Relaxed structures: Pm-3m SrTiO3(100) on P4/nmm CaHCl(001)

1 cell of SrTiO3(100) on 1 of CaHCl(001), with [001] along [100]; the film is strained by −2.4% and −2.4% in the plane and +1.8% along its normal. The learned potential PET-MAD placed the film on the substrate, for up to three pairs of terminations. DFT then relaxed up to 6 Å on each side of the interface, with the rest of the substrate held and the rest of the film rigid, and the same atoms of each slab alone.

The interface (6 Ca, 6 Cl, 6 H, 15 O, 5 Sr and 5 Ti atoms), relaxed in r2SCAN+rVV10:
43
Lattice="3.8077 0 0 0 3.8077 0 0 0 51.84" pbc="T T F"
Cl 1.905 0.006 6.541
Ca 0.002 1.907 7.689
H 3.806 0.002 8.999
H 1.902 1.907 8.998
Ca 1.901 0.003 10.31
Cl 0 1.904 11.369
Cl 1.904 0 13.413
Ca 0 1.904 14.473
H 0 0 15.795
H 1.904 1.904 15.795
Ca 1.904 0 17.117
Cl 0 1.904 18.177
Cl 1.904 0 20.221
Ca 3.803 1.903 21.268
H 1.897 1.903 22.579
H 3.801 3.806 22.579
Ca 1.895 3.806 23.899
Cl 3.794 1.901 24.908
O 1.876 1.897 27.526
O 3.778 3.801 27.528
Ti 3.786 1.894 27.602
Sr 1.878 3.801 29.403
O 3.78 1.896 29.485
O 1.875 1.897 31.464
Ti 3.779 1.896 31.476
O 3.777 3.8 31.465
O 3.778 1.896 33.438
Sr 1.874 3.8 33.438
O 1.874 1.896 35.423
Ti 3.778 1.896 35.423
O 3.778 3.8 35.423
O 3.778 1.896 37.408
Sr 1.874 3.8 37.408
O 1.874 1.896 39.393
Ti 3.778 1.896 39.393
O 3.778 3.8 39.393
Sr 1.876 3.8 41.328
O 3.778 1.895 41.359
O 1.874 1.894 43.352
Ti 3.78 1.896 43.392
O 3.777 3.798 43.353
Sr 1.877 3.801 45.156
O 3.777 1.894 45.331

The strained slab of Pm-3m SrTiO3(100) alone (15 O, 5 Sr and 5 Ti atoms), relaxed in r2SCAN+rVV10:
25
Lattice="3.8077 0 0 0 3.8077 0 0 0 32" pbc="T T F"
O 1.867 1.894 7.102
O 3.771 3.799 7.103
Ti 3.771 1.895 7.193
Sr 1.867 3.799 8.962
O 3.769 1.895 9.061
O 1.86 1.895 11.047
O 3.761 3.799 11.047
Ti 3.775 1.895 11.058
O 3.767 1.895 13.016
Sr 1.863 3.799 13.016
O 1.863 1.895 15.001
Ti 3.767 1.895 15.001
O 3.767 3.799 15.001
O 3.767 1.895 16.987
Sr 1.863 3.799 16.987
O 1.863 1.895 18.972
Ti 3.767 1.895 18.972
O 3.767 3.799 18.972
O 3.766 1.895 20.938
Sr 1.865 3.799 20.906
O 1.863 1.893 22.931
O 3.766 3.798 22.932
Ti 3.768 1.896 22.971
Sr 1.865 3.8 24.735
O 3.766 1.893 24.909

The interface (6 Ca, 6 Cl, 6 H, 15 O, 5 Sr and 5 Ti atoms), relaxed in r2SCAN+rVV10:
43
Lattice="3.8077 0 0 0 3.8077 0 0 0 53.76" pbc="T T F"
Cl 1.905 0.006 7.353
Ca 0.002 1.907 8.501
H 3.806 0.002 9.811
H 1.902 1.907 9.81
Ca 1.901 0.003 11.122
Cl 0 1.904 12.181
Cl 1.904 0 14.225
Ca 0 1.904 15.284
H 0 0 16.607
H 1.904 1.904 16.607
Ca 1.904 0 17.929
Cl 0 1.904 18.989
Cl 1.904 0 21.033
Ca 0 1.905 22.095
H 0.001 0.002 23.413
H 1.904 1.905 23.413
Ca 1.905 0.002 24.735
Cl 0.001 1.907 25.764
O 1.911 0.017 28.541
Sr 0.007 1.922 28.748
O 0.007 0.018 30.541
Ti 1.911 0.018 30.497
O 1.911 1.922 30.541
O 1.911 0.018 32.522
Sr 0.007 1.922 32.555
O 0.007 0.019 34.497
Ti 1.911 0.019 34.497
O 1.911 1.923 34.497
O 1.911 0.019 36.482
Sr 0.007 1.923 36.482
O 0.007 0.019 38.467
Ti 1.911 0.019 38.467
O 1.911 1.923 38.467
O 1.911 0.019 40.452
Sr 0.007 1.923 40.452
O 0.012 0.022 42.426
Ti 1.904 0.015 42.405
O 1.921 1.924 42.425
O 1.914 0.018 44.4
Sr 0.005 1.921 44.49
Ti 1.906 0.02 46.265
O 0.016 0.017 46.374
O 1.922 1.921 46.378

The strained slab of Pm-3m SrTiO3(100) alone (15 O, 5 Sr and 5 Ti atoms), relaxed in r2SCAN+rVV10:
25
Lattice="3.8077 0 0 0 3.8077 0 0 0 32" pbc="T T F"
O 1.915 0.023 7.084
Sr 0.011 1.927 7.26
Ti 1.914 0.023 9.027
O 0.011 0.023 9.066
O 1.915 1.927 9.066
O 1.915 0.023 11.053
Sr 0.011 1.927 11.086
O 0.011 0.024 13.027
Ti 1.915 0.024 13.027
O 1.915 1.927 13.027
O 1.915 0.024 15.012
Sr 0.011 1.927 15.012
O 0.011 0.024 16.997
Ti 1.915 0.024 16.997
O 1.915 1.927 16.997
O 1.915 0.024 18.983
Sr 0.011 1.927 18.983
Ti 1.907 0.02 20.935
O 0.015 0.027 20.956
O 1.924 1.929 20.956
O 1.918 0.023 22.93
Sr 0.009 1.926 23.02
Ti 1.909 0.025 24.796
O 0.019 0.022 24.904
O 1.926 1.926 24.909
